Relaxed point defects in Nb3Ge2 (P4/mbm)

Each is one defect in a periodic cell, named by the atoms that it adds and removes. Nearby atoms may have rearranged, and its site needn't be the most stable one. Unless it was free, the lattice is the bulk crystal's, which may come from another functional.

One interstitial Be atom (BeGe32Nb48), relaxed in r2SCAN with the lattice free:
81
Lattice="6.8511 6.8511 7.1725 6.8511 -6.8511 7.1725 27.4045 0 14.345" pbc="T T T"
Nb 2.259 1.151 1.788
Ge 4.322 0.918 3.619
Nb 7.94 -2.223 5.335
Nb 5.675 -4.555 5.365
Nb 5.759 2.222 5.413
Ge 7.768 -4.324 7.129
Ge 9.377 -0.919 7.129
Nb 6.861 -6.846 7.174
Nb 6.855 -0.011 7.174
Nb 13.69 -0.006 7.174
Ge 11.187 0.91 7.167
Ge 7.787 2.499 7.185
Nb 10.275 3.425 7.176
Be 10.275 -3.426 8.96
Nb 11.44 -1.152 8.96
Nb 9.148 1.131 8.96
Nb 15.939 1.128 8.96
Nb 12.53 2.277 8.96
Ge 16.2 -0.938 10.736
Nb 13.69 -0.006 10.746
Ge 18.021 0.893 10.741
Ge 14.594 2.53 10.741
Nb 10.275 3.425 10.745
Ge 12.763 4.351 10.736
Ge 14.611 -4.338 10.753
Ge 12.782 -2.528 10.791
Ge 11.187 0.91 10.753
Nb 15.997 -5.677 12.537
Nb 18.255 -1.175 12.537
Nb 15.923 1.09 12.508
Nb 19.461 2.222 12.508
Nb 19.377 -4.555 12.556
Nb 14.875 -2.297 12.556
Nb 21.643 -2.223 12.586
Nb 17.126 3.425 13.874
Ge 16.215 -0.911 14.34
Nb 20.546 0.011 14.347
Ge 18.024 0.918 14.302
Ge 21.462 2.513 14.34
Nb 23.977 3.425 14.349
Ge 19.633 4.323 14.302
Ge 21.446 -4.321 14.352
Nb 23.977 -3.426 14.355
Ge 19.614 -2.5 14.357
Ge 23.083 -0.894 14.352
Ge 24.903 0.937 14.357
Nb 21.68 -2.238 16.133
Nb 18.253 -1.132 16.133
Nb 25.165 -1.129 16.133
Nb 22.829 1.17 16.133
Nb 19.401 2.26 16.133
Nb 26.271 2.298 16.133
Nb 21.684 4.552 16.133
Nb 25.125 5.68 16.133
Ge 28.34 -4.352 17.908
Nb 23.977 -3.426 17.911
Ge 26.509 -2.531 17.913
Ge 23.083 -0.894 17.913
Ge 29.917 -0.911 17.926
Nb 20.546 0.011 17.919
Nb 27.414 0.005 17.919
Ge 24.903 0.937 17.908
Nb 23.977 3.425 17.917
Ge 26.492 4.337 17.926
Ge 28.321 2.527 17.964
Nb 30.828 3.425 18.392
Nb 29.7 -5.677 19.729
Nb 28.577 -2.297 19.71
Nb 31.957 -1.175 19.729
Nb 25.18 -1.091 19.68
Nb 29.626 1.09 19.758
Ge 33.344 -2.514 21.512
Ge 29.903 -0.938 21.53
Ge 31.723 0.893 21.525
Ge 33.36 4.32 21.525
Nb 35.405 -2.261 23.305
Nb 33.126 2.238 23.305
Nb 35.425 4.573 23.305
Ge 36.781 -0.919 25.136
Nb 34.26 -0.011 25.091
Nb 38.882 -1.091 26.931
